Relaxed structures from a DFT study of atomic N adsorbed on AlN(0001), with NH2 on three in four of the top Al atoms and NH3 on the rest

They can include metastable forms and reference structures, such as a clean host or a free molecule. Learned potentials proposed many of the starting structures, and made any amorphous part.

A slab (Al48H36N61, net moment 1 μB), relaxed in r2SCAN+rVV10 with the first 57 atoms held:
145
Lattice="10.7517 0 0 -5.3759 9.3113 0 0 0 29" pbc="T T F"
H 1.787 0.009 5
H -0.886 1.552 5
H 1.786 3.095 5
H 7.163 3.113 5
H 4.49 4.656 5
H 1.787 6.216 5
H 7.163 6.199 5
H -0.885 7.759 5
H 1.787 9.303 5
N 7.169 0.002 6.022
N 4.48 1.552 6.023
N 9.854 1.552 6.022
N 1.793 3.106 6.022
N 7.169 3.103 6.022
N -0.896 4.656 6.023
N 4.478 4.656 6.022
N -3.583 6.209 6.023
N 1.793 6.206 6.022
N -0.897 7.76 6.023
N 4.48 7.759 6.023
N -3.583 9.31 6.023
Al 3.621 0.063 6.587
Al 0.896 1.552 6.617
Al 6.199 1.552 6.587
Al 3.62 3.041 6.587
Al -1.755 3.167 6.587
Al 0.823 4.656 6.587
Al 6.272 4.656 6.617
Al -1.755 6.144 6.587
Al 3.62 6.271 6.587
Al 0.896 7.76 6.617
Al 6.199 7.759 6.587
Al 3.621 9.248 6.587
N 3.584 0 8.482
N 8.96 0 8.482
N 0.896 1.552 8.482
N 6.272 1.552 8.482
N -1.792 3.104 8.482
N 3.584 3.104 8.482
N 0.896 4.656 8.482
N 6.272 4.656 8.482
N -1.792 6.207 8.482
N 3.584 6.207 8.482
N -4.48 7.759 8.482
N 0.896 7.759 8.482
Al 1.792 0 9.07
Al 7.168 0 9.07
Al -0.896 1.552 9.07
Al 4.48 1.552 9.07
Al 1.792 3.104 9.07
Al 7.168 3.104 9.07
Al -0.896 4.656 9.07
Al 4.48 4.656 9.07
Al -3.584 6.207 9.07
Al 1.792 6.207 9.07
Al -0.896 7.759 9.07
Al 4.48 7.759 9.07
N -0.895 1.555 10.948
N 7.169 3.109 10.949
N 4.484 4.653 10.947
N 1.791 6.211 10.948
N 1.788 9.307 10.946
N 1.791 0.008 10.954
N 4.481 1.549 10.958
N 1.79 3.108 10.952
N -0.896 4.653 10.953
N 7.165 6.206 10.952
N -0.894 7.752 10.954
N 4.481 7.757 10.955
Al 8.956 0.004 11.554
Al 0.89 1.564 11.569
Al 6.283 1.554 11.559
Al -1.792 3.106 11.581
Al 3.582 3.108 11.561
Al 0.893 4.664 11.58
Al 6.271 4.654 11.577
Al -1.793 6.196 11.574
Al 3.579 6.198 11.564
Al -4.476 7.76 11.554
Al 0.899 7.757 11.58
Al -1.788 9.303 11.553
N 0.894 1.565 13.448
N 6.28 1.558 13.438
N 3.589 3.095 13.444
N 3.589 6.196 13.443
N -4.475 7.779 13.448
N -1.791 9.297 13.449
N 3.578 9.308 13.427
N 8.956 3.095 13.461
N 0.9 4.671 13.457
N 6.268 4.658 13.452
N -1.806 6.187 13.455
N 0.891 7.764 13.454
Al 1.794 0.019 13.993
Al 4.492 1.543 13.965
Al 4.469 7.759 13.965
Al 7.168 0.004 14.069
Al 9.851 1.543 14.077
Al 1.793 3.123 14.062
Al 7.17 3.115 14.079
Al -0.888 4.636 14.11
Al 4.477 4.646 14.081
Al 1.794 6.222 14.106
Al 7.155 6.205 14.063
Al -0.902 7.711 14.052
N 7.083 0.086 15.901
N 1.828 0.23 15.938
N 9.894 1.328 15.923
N 4.52 1.6 15.924
N 1.92 2.994 15.918
N 7.05 3.092 15.94
N -0.774 4.5 15.938
N 4.389 4.671 15.929
N 6.959 6.339 15.906
N 1.942 6.393 15.937
N 4.436 7.747 15.895
N -0.709 7.877 15.901
H 0.108 8.504 16.011
H 1.996 1.276 16.08
H 8.964 1.069 16.244
H 5.401 2.096 16.17
H 5.238 7.205 16.242
H 3.532 7.291 16.158
H 0.88 0.166 16.32
H 3.698 2.099 16.279
H 1.022 3.23 16.337
H 2.55 3.722 16.25
H 5.032 5.349 16.324
H -3.433 7.194 16.309
H 4.467 8.708 16.253
H 4.553 0.683 16.362
H 7.016 0.959 16.403
H -0.606 2.177 16.421
H 6.63 3.899 16.378
H -0.179 5.168 16.409
H 7.4 5.602 16.441
H 2.462 5.655 16.399
H 7.884 2.848 16.458
H 4.54 3.842 16.479
H -1.62 4.413 16.483
H 1.14 6.651 16.496
H 2.015 8.652 16.507
H -2.882 9.017 16.511
H -1.827 6.837 17.035
N -1.201 7.637 17.135

A slab (Al48H36N61, net moment 1 μB), relaxed in r2SCAN+rVV10 with the first 57 atoms held:
145
Lattice="10.7517 0 0 -5.3759 9.3113 0 0 0 29" pbc="T T F"
H 1.787 0.009 5
H -0.886 1.552 5
H 1.786 3.095 5
H 7.163 3.113 5
H 4.49 4.656 5
H 1.787 6.216 5
H 7.163 6.199 5
H -0.885 7.759 5
H 1.787 9.303 5
N 7.169 0.002 6.022
N 4.48 1.552 6.023
N 9.854 1.552 6.022
N 1.793 3.106 6.022
N 7.169 3.103 6.022
N -0.896 4.656 6.023
N 4.478 4.656 6.022
N -3.583 6.209 6.023
N 1.793 6.206 6.022
N -0.897 7.76 6.023
N 4.48 7.759 6.023
N -3.583 9.31 6.023
Al 3.621 0.063 6.587
Al 0.896 1.552 6.617
Al 6.199 1.552 6.587
Al 3.62 3.041 6.587
Al -1.755 3.167 6.587
Al 0.823 4.656 6.587
Al 6.272 4.656 6.617
Al -1.755 6.144 6.587
Al 3.62 6.271 6.587
Al 0.896 7.76 6.617
Al 6.199 7.759 6.587
Al 3.621 9.248 6.587
N 3.584 0 8.482
N 8.96 0 8.482
N 0.896 1.552 8.482
N 6.272 1.552 8.482
N -1.792 3.104 8.482
N 3.584 3.104 8.482
N 0.896 4.656 8.482
N 6.272 4.656 8.482
N -1.792 6.207 8.482
N 3.584 6.207 8.482
N -4.48 7.759 8.482
N 0.896 7.759 8.482
Al 1.792 0 9.07
Al 7.168 0 9.07
Al -0.896 1.552 9.07
Al 4.48 1.552 9.07
Al 1.792 3.104 9.07
Al 7.168 3.104 9.07
Al -0.896 4.656 9.07
Al 4.48 4.656 9.07
Al -3.584 6.207 9.07
Al 1.792 6.207 9.07
Al -0.896 7.759 9.07
Al 4.48 7.759 9.07
N 1.791 0.003 10.943
N -0.891 1.554 10.946
N 7.166 3.109 10.95
N 7.163 6.203 10.947
N 1.791 9.305 10.949
N 4.481 1.552 10.955
N 1.793 3.104 10.96
N -0.898 4.657 10.957
N 4.482 4.653 10.953
N 1.79 6.21 10.952
N -0.892 7.759 10.95
N 4.479 7.756 10.956
Al 8.96 0.005 11.557
Al 0.896 1.545 11.57
Al 6.28 1.551 11.559
Al 3.591 3.104 11.569
Al 8.957 3.1 11.564
Al 0.894 4.663 11.562
Al 6.269 4.657 11.586
Al -1.801 6.214 11.563
Al 3.582 6.2 11.57
Al -4.474 7.761 11.557
Al 0.895 7.758 11.584
Al -1.795 9.308 11.564
N 8.97 0.012 13.435
N 6.286 1.548 13.433
N 0.901 1.551 13.446
N 8.96 3.102 13.446
N -1.808 6.215 13.442
N -4.478 7.764 13.431
N -1.798 9.309 13.439
N 3.589 3.091 13.467
N 0.889 4.661 13.455
N 6.264 4.657 13.462
N 3.583 6.2 13.454
N 0.896 7.754 13.465
Al 4.498 1.529 14
Al 1.797 3.096 13.983
Al -0.914 4.663 13.991
Al 4.482 7.765 13.967
Al -0.889 1.56 14.082
Al 7.166 3.106 14.072
Al 4.481 4.649 14.123
Al 1.799 6.218 14.097
Al 7.146 6.213 14.074
Al -0.898 7.761 14.072
Al -3.592 9.304 14.097
Al 1.804 9.309 14.068
N 1.718 0.043 15.912
N 7.151 0.006 15.925
N 4.654 1.435 15.922
N -0.852 1.672 15.921
N 1.573 3.243 15.922
N 7.21 3.201 15.928
N 4.418 4.515 15.94
N -1.093 4.792 15.93
N 1.858 6.242 15.947
N 6.98 6.266 15.927
N -0.914 7.671 15.93
N 4.502 7.733 15.902
H 0.617 2.818 15.969
H 1.515 4.272 16.011
H 5.526 0.905 16.151
H 6.315 3.594 16.224
H -2.002 4.329 16.155
H -1.117 5.814 16.157
H 5.356 7.191 16.169
H 3.647 7.287 16.245
H 7.958 0.486 16.313
H 4.709 2.375 16.315
H -1.719 8.187 16.282
H 1.841 8.365 16.275
H 4.562 8.678 16.275
H 3.838 1.013 16.364
H 7.273 2.317 16.418
H 6.979 5.349 16.358
H 2.557 5.698 16.441
H -3.043 6.778 16.409
H -0.116 8.108 16.377
H 1.917 0.905 16.46
H -0.156 1.182 16.471
H 9.246 2.167 16.507
H 3.723 3.942 16.468
H -0.39 4.357 16.514
H 1.063 6.421 16.543
H -3.832 8.579 16.532
H 4.872 5.157 16.573
N 2.434 2.673 16.879

A slab (Al48H36N61, net moment 1 μB), relaxed in r2SCAN+rVV10 with the first 57 atoms held:
145
Lattice="10.7517 0 0 -5.3759 9.3113 0 0 0 29" pbc="T T F"
H 1.787 0.009 5
H -0.886 1.552 5
H 1.786 3.095 5
H 7.163 3.113 5
H 4.49 4.656 5
H 1.787 6.216 5
H 7.163 6.199 5
H -0.885 7.759 5
H 1.787 9.303 5
N 7.169 0.002 6.022
N 4.48 1.552 6.023
N 9.854 1.552 6.022
N 1.793 3.106 6.022
N 7.169 3.103 6.022
N -0.896 4.656 6.023
N 4.478 4.656 6.022
N -3.583 6.209 6.023
N 1.793 6.206 6.022
N -0.897 7.76 6.023
N 4.48 7.759 6.023
N -3.583 9.31 6.023
Al 3.621 0.063 6.587
Al 0.896 1.552 6.617
Al 6.199 1.552 6.587
Al 3.62 3.041 6.587
Al -1.755 3.167 6.587
Al 0.823 4.656 6.587
Al 6.272 4.656 6.617
Al -1.755 6.144 6.587
Al 3.62 6.271 6.587
Al 0.896 7.76 6.617
Al 6.199 7.759 6.587
Al 3.621 9.248 6.587
N 3.584 0 8.482
N 8.96 0 8.482
N 0.896 1.552 8.482
N 6.272 1.552 8.482
N -1.792 3.104 8.482
N 3.584 3.104 8.482
N 0.896 4.656 8.482
N 6.272 4.656 8.482
N -1.792 6.207 8.482
N 3.584 6.207 8.482
N -4.48 7.759 8.482
N 0.896 7.759 8.482
Al 1.792 0 9.07
Al 7.168 0 9.07
Al -0.896 1.552 9.07
Al 4.48 1.552 9.07
Al 1.792 3.104 9.07
Al 7.168 3.104 9.07
Al -0.896 4.656 9.07
Al 4.48 4.656 9.07
Al -3.584 6.207 9.07
Al 1.792 6.207 9.07
Al -0.896 7.759 9.07
Al 4.48 7.759 9.07
N 1.791 0.004 10.947
N -0.888 1.553 10.946
N 7.166 3.11 10.948
N 7.162 6.204 10.948
N -0.892 7.757 10.948
N 1.788 9.307 10.946
N 4.478 1.554 10.956
N 1.789 3.103 10.955
N -0.896 4.657 10.959
N 4.482 4.653 10.954
N 1.791 6.208 10.954
N 4.479 7.757 10.957
Al 8.958 0.007 11.552
Al 0.9 1.551 11.584
Al 6.276 1.553 11.554
Al 3.579 3.106 11.572
Al 8.958 3.098 11.559
Al 0.898 4.656 11.57
Al 6.269 4.657 11.584
Al -1.8 6.212 11.564
Al 3.582 6.2 11.568
Al -4.473 7.762 11.558
Al 0.895 7.758 11.579
Al -1.793 9.305 11.56
N 8.96 0.013 13.425
N 6.277 1.554 13.429
N 8.958 3.096 13.437
N -1.809 6.211 13.444
N -4.478 7.766 13.437
N -1.787 9.301 13.436
N 0.909 1.55 13.462
N 3.576 3.099 13.463
N 0.891 4.66 13.464
N 6.266 4.655 13.464
N 3.587 6.2 13.457
N 0.9 7.756 13.456
Al 4.486 1.539 13.979
Al -0.91 4.655 13.983
Al 4.478 7.772 13.961
Al 7.171 0.004 14.06
Al -0.884 1.554 14.072
Al 1.785 3.108 14.091
Al 7.169 3.103 14.066
Al 4.48 4.643 14.095
Al 1.796 6.215 14.083
Al 7.147 6.212 14.079
Al -0.889 7.749 14.076
Al -3.574 9.3 14.086
N 7.131 0.046 15.923
N 4.586 1.447 15.915
N 9.878 1.501 15.928
N 1.867 2.865 15.93
N 7.217 3.184 15.926
N 4.488 4.502 15.94
N -1.042 4.704 15.915
N 1.889 6.296 15.927
N 6.97 6.255 15.932
N -0.855 7.629 15.934
N 4.502 7.844 15.897
N -3.444 9.276 15.932
H 5.479 0.966 16.162
H 6.325 3.569 16.237
H -1.955 4.262 16.156
H -1.019 5.706 16.197
H 5.319 7.284 16.205
H 4.56 8.838 16.184
H 7.961 0.486 16.311
H 1.825 0.921 16.275
H 3.787 0.922 16.28
H 0.046 1.674 16.316
H 4.587 2.398 16.291
H 3.63 7.447 16.252
H -1.687 8.102 16.292
H 1.806 8.398 16.258
H 9.245 2.123 16.414
H 7.277 2.288 16.396
H -0.316 4.186 16.405
H 3.658 4.194 16.423
H 7.077 5.343 16.362
H 2.639 5.825 16.41
H -3.116 6.851 16.408
H -0.082 8.135 16.351
H 4.977 5.184 16.505
H 1.097 6.474 16.53
H -4.005 8.67 16.509
N 1.561 3.522 17.038
H 1.544 4.542 17.021
H 1.806 3.093 17.924

A slab (Al48H36N60), relaxed in r2SCAN+rVV10 with the first 57 atoms held:
144
Lattice="10.7517 0 0 -5.3759 9.3113 0 0 0 29" pbc="T T F"
H 1.787 0.009 5
H -0.886 1.552 5
H 1.786 3.095 5
H 7.163 3.113 5
H 4.49 4.656 5
H 1.787 6.216 5
H 7.163 6.199 5
H -0.885 7.759 5
H 1.787 9.303 5
N 7.169 0.002 6.022
N 4.48 1.552 6.023
N 9.854 1.552 6.022
N 1.793 3.106 6.022
N 7.169 3.103 6.022
N -0.896 4.656 6.023
N 4.478 4.656 6.022
N -3.583 6.209 6.023
N 1.793 6.206 6.022
N -0.897 7.76 6.023
N 4.48 7.759 6.023
N -3.583 9.31 6.023
Al 3.621 0.063 6.587
Al 0.896 1.552 6.617
Al 6.199 1.552 6.587
Al 3.62 3.041 6.587
Al -1.755 3.167 6.587
Al 0.823 4.656 6.587
Al 6.272 4.656 6.617
Al -1.755 6.144 6.587
Al 3.62 6.271 6.587
Al 0.896 7.76 6.617
Al 6.199 7.759 6.587
Al 3.621 9.248 6.587
N 3.584 0 8.482
N 8.96 0 8.482
N 0.896 1.552 8.482
N 6.272 1.552 8.482
N -1.792 3.104 8.482
N 3.584 3.104 8.482
N 0.896 4.656 8.482
N 6.272 4.656 8.482
N -1.792 6.207 8.482
N 3.584 6.207 8.482
N -4.48 7.759 8.482
N 0.896 7.759 8.482
Al 1.792 0 9.07
Al 7.168 0 9.07
Al -0.896 1.552 9.07
Al 4.48 1.552 9.07
Al 1.792 3.104 9.07
Al 7.168 3.104 9.07
Al -0.896 4.656 9.07
Al 4.48 4.656 9.07
Al -3.584 6.207 9.07
Al 1.792 6.207 9.07
Al -0.896 7.759 9.07
Al 4.48 7.759 9.07
N 1.79 0.005 10.948
N -0.89 1.553 10.947
N 1.792 6.211 10.95
N 7.162 6.205 10.949
N -0.893 7.759 10.949
N 1.789 9.307 10.948
N 4.479 1.553 10.956
N 1.79 3.102 10.953
N 7.168 3.11 10.95
N -0.898 4.657 10.958
N 4.484 4.653 10.952
N 4.48 7.757 10.958
Al 8.958 0.006 11.556
Al 0.897 1.552 11.583
Al 6.278 1.554 11.557
Al 3.58 3.106 11.569
Al 8.959 3.097 11.564
Al 0.9 4.658 11.563
Al 6.27 4.656 11.584
Al -1.8 6.213 11.56
Al 3.583 6.199 11.565
Al -4.473 7.764 11.561
Al 0.895 7.757 11.579
Al -1.795 9.307 11.562
N 8.96 0.009 13.432
N 6.281 1.555 13.433
N -1.788 3.097 13.448
N 0.895 4.664 13.445
N -1.81 6.213 13.44
N -4.476 7.769 13.444
N -1.795 9.306 13.441
N 0.898 1.55 13.461
N 3.578 3.099 13.455
N 6.268 4.657 13.465
N 3.588 6.196 13.451
N 0.896 7.754 13.457
Al 4.487 1.543 13.98
Al -0.902 4.661 13.973
Al 4.476 7.766 13.96
Al 1.791 0.002 14.087
Al -0.891 1.553 14.086
Al 1.785 3.103 14.079
Al 7.173 3.105 14.074
Al 4.481 4.639 14.091
Al 1.796 6.212 14.082
Al 7.149 6.213 14.077
Al -0.894 7.753 14.07
Al 1.791 9.31 14.066
N 1.829 0.009 15.933
N 7.102 0.019 15.925
N 4.6 1.444 15.913
N 9.809 1.513 15.937
N 1.772 3.047 15.935
N 7.24 3.189 15.934
N 4.474 4.474 15.931
N -1.016 4.749 15.909
N 1.894 6.292 15.933
N 6.981 6.256 15.934
N -0.889 7.642 15.93
N 4.457 7.749 15.898
H 5.485 0.935 16.15
H -1.901 4.278 16.184
H -1.023 5.761 16.171
H 5.3 7.225 16.203
H 3.588 7.288 16.201
H 7.928 0.489 16.293
H 3.795 0.947 16.293
H 4.629 2.388 16.297
H 0.916 2.608 16.257
H 6.343 3.558 16.251
H 7.035 5.329 16.343
H -1.704 8.135 16.292
H 1.802 8.376 16.27
H 4.455 8.707 16.252
H 1.851 0.888 16.432
H 7.326 2.296 16.403
H 1.797 3.954 16.383
H 3.689 4.04 16.396
H -0.234 4.284 16.357
H 2.534 5.657 16.389
H -3.045 6.781 16.407
H -0.099 8.11 16.36
H -0.15 1.152 16.45
H 9.313 2.184 16.503
H 4.909 5.145 16.548
H 1.059 6.383 16.495
H -3.89 8.588 16.534
